Relaxed structures from a DFT study of the aqueous equilibrium [NbF4(OH)(H2O)] ⇌ [NbOF4(H2O)]⁻ + H⁺

They can include metastable forms and fragments. Learned potentials proposed many of the starting structures.

A dissolved species (4 F, 3 H, 1 Nb and 2 O atoms, singlet), relaxed in B3LYP-D4 in a continuum of water:
10
pbc="F F F"
Nb 0.089 -0.133 -0.41
F -1.11 -1.434 0.325
F -1.411 1.007 -0.72
F 1.517 -0.965 0.548
F 1.226 1.38 -0.694
O 0.289 -0.901 -2.047
O -0.145 0.821 1.624
H 0.375 -1.349 -2.902
H -0.996 1.228 1.864
H 0.166 0.345 2.413

A dissolved species (4 F, 5 H, 1 Nb and 3 O atoms, singlet), relaxed in B3LYP-D4 in a continuum of water:
13
pbc="F F F"
Nb -0.133 0.318 -0.318
F -1.339 1.827 -0.251
F 1.248 1.42 -1.107
F -1.002 0.162 -2.038
F 1.363 -0.454 0.686
O -1.284 -0.865 0.561
O 0.21 1.491 1.586
O 0.778 -1.395 -1.485
H -0.535 1.997 1.953
H -1.389 -1.596 1.188
H 0.211 -1.848 -2.132
H 0.637 1.017 2.32
H 1.235 -2.077 -0.963

A dissolved species (4 F, 3 H, 1 Nb and 2 O atoms, singlet), relaxed in B3LYP-D4 in a continuum of water:
10
pbc="F F F"
Nb 0.086 -0.15 -0.405
F -1.113 -1.399 0.417
F -1.407 0.986 -0.758
F 1.522 -0.93 0.584
F 1.238 1.327 -0.807
O 0.245 -1.024 -1.994
O -0.121 0.923 1.566
H 0.273 -1.572 -2.793
H -0.98 1.305 1.817
H 0.257 0.533 2.373

A dissolved species (4 F, 3 H, 1 Nb and 2 O atoms, singlet), relaxed in B3LYP-D4 in a continuum of water:
10
pbc="F F F"
Nb 0.126 -0.53 0.55
F 0.614 0.879 1.757
F 1.995 -0.633 0.117
F -0.074 -2.043 -0.612
F -0.008 -1.685 2.038
O 0.35 0.834 -1.155
O -1.641 0.011 0.364
H 1.216 1.138 -1.476
H -0.321 1.487 -1.416
H -2.257 0.542 -0.166

A dissolved species with 12 outer waters (4 F, 27 H, 1 Nb and 14 O atoms, singlet), relaxed in B3LYP-D4 in a continuum of water:
46
pbc="F F F"
Nb -2.239 -1.566 0.941
F -2.65 -3.201 1.857
F -3.618 -0.681 1.925
F -0.534 -2.366 0.413
F -1.619 0.166 0.302
O -3.066 -1.925 -0.627
O -1.018 -1.062 2.699
H -2.984 -1.843 -1.693
H -1.117 -0.161 3.135
H -0.037 -1.263 2.715
O 0.365 4.663 0.269
H 0.22 3.785 0.706
H 1.11 5.063 0.743
O -2.763 -1.724 -3.067
H -3.485 -1.227 -3.485
H -1.941 -1.168 -3.191
O -0.029 2.195 1.35
H -0.689 1.668 0.86
H 0.808 1.668 1.228
O -1.317 2.231 -2.631
H -1.857 2.654 -3.315
H -0.527 2.822 -2.519
O 3.341 -2.646 -1.025
H 2.642 -1.976 -1.223
H 4.121 -2.128 -0.773
O 2.128 0.618 0.916
H 2.03 -0.078 1.604
H 1.845 0.168 0.088
O 1.617 -1.459 2.728
H 2.03 -1.544 3.6
H 1.839 -2.291 2.228
O 1.212 -0.936 -1.231
H 0.6 -1.454 -0.675
H 0.664 -0.659 -2.004
O -0.529 -0.244 -3.261
H -0.141 -0.238 -4.149
H -0.808 0.699 -3.08
O 0.858 3.823 -2.271
H 1.666 3.289 -2.256
H 0.756 4.164 -1.345
O 1.953 -3.632 1.164
H 1.041 -3.534 0.839
H 2.51 -3.331 0.405
O -1.15 1.375 3.704
H -0.562 1.488 4.466
H -0.679 1.796 2.94

A dissolved species with 12 outer waters (4 F, 27 H, 1 Nb and 14 O atoms, singlet), relaxed in B3LYP-D4 in a continuum of water:
46
pbc="F F F"
Nb 0.041 1.366 -2.355
F -1.307 0.014 -1.844
F -1.437 2.562 -2.594
F 1.482 0.344 -1.605
F 1.188 2.88 -2.58
O 0.23 0.582 -3.995
O -0.112 1.859 -0.228
H 0.488 -0.402 -4.26
H -1.018 2.177 0.116
H 0.174 1.104 0.383
O 3.334 -0.55 1.137
H 3.642 -0.97 1.954
H 2.363 -0.403 1.27
O -1.375 2.594 3.278
H -1.642 3.173 4.007
H -0.506 2.941 2.953
O 0.941 3.434 2.049
H 0.773 3.04 1.172
H 1.746 2.995 2.364
O -0.569 -2.091 -0.235
H -0.951 -1.417 -0.83
H 0.098 -2.544 -0.804
O -3.526 0.214 -0.044
H -2.877 0.112 -0.764
H -3.255 -0.464 0.616
O 0.827 -1.809 -4.478
H 1.642 -1.89 -4.999
H 1.022 -2.248 -3.606
O -2.512 -1.681 1.743
H -3.071 -2.428 2.008
H -1.837 -2.054 1.135
O -2.414 2.6 0.712
H -2.918 1.766 0.543
H -2.219 2.611 1.677
O 0.647 -0.148 1.287
H 0.16 -0.137 2.151
H 0.264 -0.912 0.789
O -0.943 -0.145 3.502
H -1.212 0.801 3.485
H -1.626 -0.638 2.999
O 1.292 -3.003 -2.066
H 2.173 -2.718 -1.697
H 1.355 -3.965 -2.171
O 3.645 -2.127 -1.079
H 4.258 -2.839 -0.843
H 3.544 -1.587 -0.252

A dissolved species with 12 outer waters (4 F, 29 H, 1 Nb and 15 O atoms, singlet), relaxed in B3LYP-D4 in a continuum of water:
49
pbc="F F F"
Nb 0.212 -1.613 1.47
F -0.573 -2.378 3.069
F 1.746 -2.216 2.5
F 0.758 -2.989 0.214
F -1.603 -2.156 0.906
O -0.18 0.098 2.161
O -0.316 -0.609 -0.495
O 2.006 -0.625 0.633
H -0.221 1.01 1.75
H 0.363 -0.119 -0.982
H -1.128 -0.015 -0.479
H 2.85 -0.719 1.168
H 1.96 0.352 0.389
O 1.809 1.219 -2.747
H 2.003 0.254 -2.62
H 0.914 1.252 -3.118
O -2.35 1.051 -0.442
H -2.737 1.27 -1.323
H -3.091 0.746 0.144
O 2.39 -1.385 -2.168
H 1.63 -1.95 -2.447
H 2.32 -1.323 -1.196
O -2.637 0.269 3.551
H -1.745 0.206 3.146
H -2.654 1.139 3.978
O -0.509 2.431 0.937
H -0.832 3.191 1.444
H -1.268 2.101 0.39
O -3.391 1.65 -2.911
H -3.11 1.013 -3.588
H -3.085 2.508 -3.244
O 0.307 -2.965 -3.085
H -0.543 -2.973 -2.58
H 0.061 -2.703 -3.984
O 4.355 -0.527 1.861
H 4.454 0.446 1.703
H 4.316 -0.628 2.824
O -4.215 0.15 1.307
H -4.985 0.727 1.42
H -3.712 0.216 2.157
O 1.958 1.898 -0.117
H 1.87 1.77 -1.097
H 1.092 2.239 0.204
O -2.066 -3.09 -1.649
H -1.921 -2.72 -0.753
H -2.754 -2.53 -2.039
O 4.396 2.118 1.152
H 4.339 2.758 1.878
H 3.517 2.152 0.707

A dissolved species with 12 outer waters (4 F, 29 H, 1 Nb and 15 O atoms, singlet), relaxed in B3LYP-D4 in a continuum of water:
49
pbc="F F F"
Nb 0.528 -2.338 -0.311
F 0.197 -3.731 0.997
F 2.208 -2.444 0.659
F 1.667 -2.559 -1.862
F -0.588 -3.583 -1.28
O -0.639 -1.292 0.76
O -0.557 -1.092 -1.848
O 1.601 -0.288 -0.454
H -0.929 -0.375 0.516
H -0.067 -0.863 -2.702
H -0.908 -0.248 -1.479
H 2.029 0.015 0.405
H 1.034 0.459 -0.706
O 2.06 -1.41 3.445
H 1.167 -1.071 3.71
H 1.901 -2.018 2.703
O -3.988 0.701 -1.05
H -3.824 -0.172 -1.485
H -4.307 1.281 -1.757
O 0.792 4.195 0.821
H 0.221 4.956 1.009
H 0.47 3.475 1.415
O 0.12 2.902 -1.508
H 0.428 3.425 -0.726
H 0.922 2.523 -1.898
O -2.119 -1.999 2.978
H -3.026 -1.681 2.853
H -1.671 -1.835 2.118
O 0.738 -0.464 -4.038
H 0.383 0.339 -4.45
H 1.636 -0.215 -3.704
O 3.142 0.006 -2.816
H 2.752 -0.128 -1.925
H 3.472 0.917 -2.811
O 0.019 1.877 2.161
H 0.904 1.481 1.99
H -0.544 1.576 1.42
O 2.505 0.666 1.815
H 2.487 -0.068 2.489
H 3.37 1.096 1.879
O -1.41 1.048 -0.272
H -2.363 1.075 -0.54
H -0.918 1.755 -0.766
O -3.318 -1.772 -2.082
H -2.341 -1.702 -2.108
H -3.583 -1.953 -2.996
O -0.318 -0.208 4.131
H -0.303 0.542 3.5
H -1.032 -0.801 3.802

A dissolved species (4 F, 2 H, 1 Nb and 2 O atoms, charge -1, singlet), relaxed in B3LYP-D4 in a continuum of water:
9
pbc="F F F"
Nb 0.092 -0.494 0.738
F -1.314 -1.384 -0.287
F -1.233 0.832 1.278
F 1.394 -1.342 -0.441
F 1.472 0.795 1.231
O 0.142 -1.532 2.124
O 0.043 0.985 -1.232
H -0.72 1.579 -1.308
H 0.123 0.561 -2.102

A dissolved species (4 F, 1 Nb and 1 O atoms, charge -1, singlet), relaxed in B3LYP-D4 in a continuum of water:
6
pbc="F F F"
Nb -0.036 -0.033 -0.004
F -0.224 0.671 1.796
F 1.491 -1.017 0.684
F 0.883 -0.062 -1.715
F -0.822 1.64 -0.604
O -1.292 -1.201 -0.157

A dissolved species (4 F, 2 H, 1 Nb and 2 O atoms, charge -1, singlet), relaxed in B3LYP-D4 in a continuum of water:
9
pbc="F F F"
Nb 0.096 -0.079 -0.168
F 1.684 -1.18 -0.54
F -0.88 -1.762 -0.06
F 1.215 1.476 -0.52
F -0.15 -0.187 -2.117
O -1.493 0.951 -0.004
O 0.528 -0.075 1.688
H -2.246 1.254 -0.533
H 1.246 -0.397 2.254

A dissolved species (4 F, 2 H, 1 Nb and 2 O atoms, charge -1, singlet), relaxed in B3LYP-D4 in a continuum of water:
9
pbc="F F F"
Nb -0.085 -0.064 0.465
F -0.513 1.181 1.915
F -0.174 -1.651 1.613
F -2.007 -0.282 0.277
F 1.755 0.09 1.073
O 0.005 1.461 -0.706
O 0.341 -1.197 -1.019
H 0.164 1.498 -1.661
H 0.514 -1.034 -1.958

A dissolved species with 12 outer waters (4 F, 26 H, 1 Nb and 14 O atoms, charge -1, singlet), relaxed in B3LYP-D4 in a continuum of water:
45
pbc="F F F"
Nb -0.31 -0.315 2.527
F -2.128 -0.961 2.67
F -0.779 1.183 3.69
F -0.056 -1.539 0.982
F 1.223 0.722 1.886
O 0.499 -1.332 3.683
O -1.314 1.009 0.878
H -2.107 0.633 0.417
H -0.716 1.334 0.152
O -2.137 -2.546 -0.627
H -1.734 -2.459 -1.521
H -1.408 -2.325 -0.016
O -2.689 0.197 -3.229
H -3.035 0.156 -2.31
H -2.051 -0.55 -3.27
O 3.701 -0.334 -1.137
H 3.56 0.64 -1.2
H 3.772 -0.5 -0.166
O 2.709 -2.881 2.887
H 1.9 -2.429 3.213
H 2.384 -3.56 2.276
O 3.688 -0.592 1.62
H 3.422 -1.457 2.009
H 2.896 -0.035 1.746
O -1.17 2.448 -3.309
H -1.769 1.655 -3.312
H -1.751 3.203 -3.129
O 0.348 1.697 -1.151
H -0.181 2.02 -1.922
H 0.569 0.756 -1.36
O -0.881 -1.924 -3.053
H -0.607 -2.536 -3.752
H -0.051 -1.609 -2.615
O 1.071 -0.929 -1.47
H 2.055 -0.808 -1.398
H 0.774 -1.215 -0.584
O 3.021 2.383 -1.186
H 2.041 2.25 -1.205
H 3.228 2.856 -2.005
O -3.354 -0.132 -0.52
H -3.026 -1.072 -0.516
H -4.251 -0.157 -0.156
O -1.724 3.009 5.554
H -1.398 2.384 4.878
H -2.233 3.664 5.052

A dissolved species with 12 outer waters (4 F, 26 H, 1 Nb and 14 O atoms, charge -1, singlet), relaxed in B3LYP-D4 in a continuum of water:
45
pbc="F F F"
Nb 0.133 1.096 1.695
F -1.183 -0.282 1.226
F -1.311 2.141 2.466
F 1.357 0.406 0.366
F 1.215 2.737 1.69
O 0.778 0.281 3.101
O -0.755 2.009 -0.285
H -1.732 1.893 -0.385
H -0.374 1.581 -1.099
O 2.433 -2.09 2.139
H 2.033 -1.267 2.475
H 1.654 -2.667 1.943
O 1.371 -1.628 -2.026
H 2.175 -1.713 -1.449
H 1.546 -2.177 -2.805
O -3.372 1.336 -0.736
H -3.937 1.957 -1.221
H -3.085 0.656 -1.402
O -2.31 -0.466 -2.469
H -1.506 0.054 -2.679
H -1.968 -1.187 -1.897
O 2.362 3.944 -0.522
H 2.031 4.855 -0.506
H 1.931 3.51 0.242
O -4.537 0.216 1.523
H -5.426 -0.074 1.271
H -4.158 0.602 0.699
O 0.2 0.842 -2.55
H 0.708 0.02 -2.365
H 0.866 1.527 -2.807
O 0.145 -3.579 1.675
H -0.285 -3.096 2.417
H -0.262 -3.216 0.86
O 3.511 -1.799 -0.359
H 3.148 -1.891 0.56
H 4.059 -2.586 -0.494
O -0.711 -2.045 3.858
H -0.344 -2.424 4.672
H -0.178 -1.238 3.695
O 2.039 2.809 -3.014
H 2.129 3.233 -2.125
H 1.713 3.513 -3.595
O -0.955 -2.236 -0.651
H -1.043 -1.502 -0.01
H -0.105 -2.058 -1.121
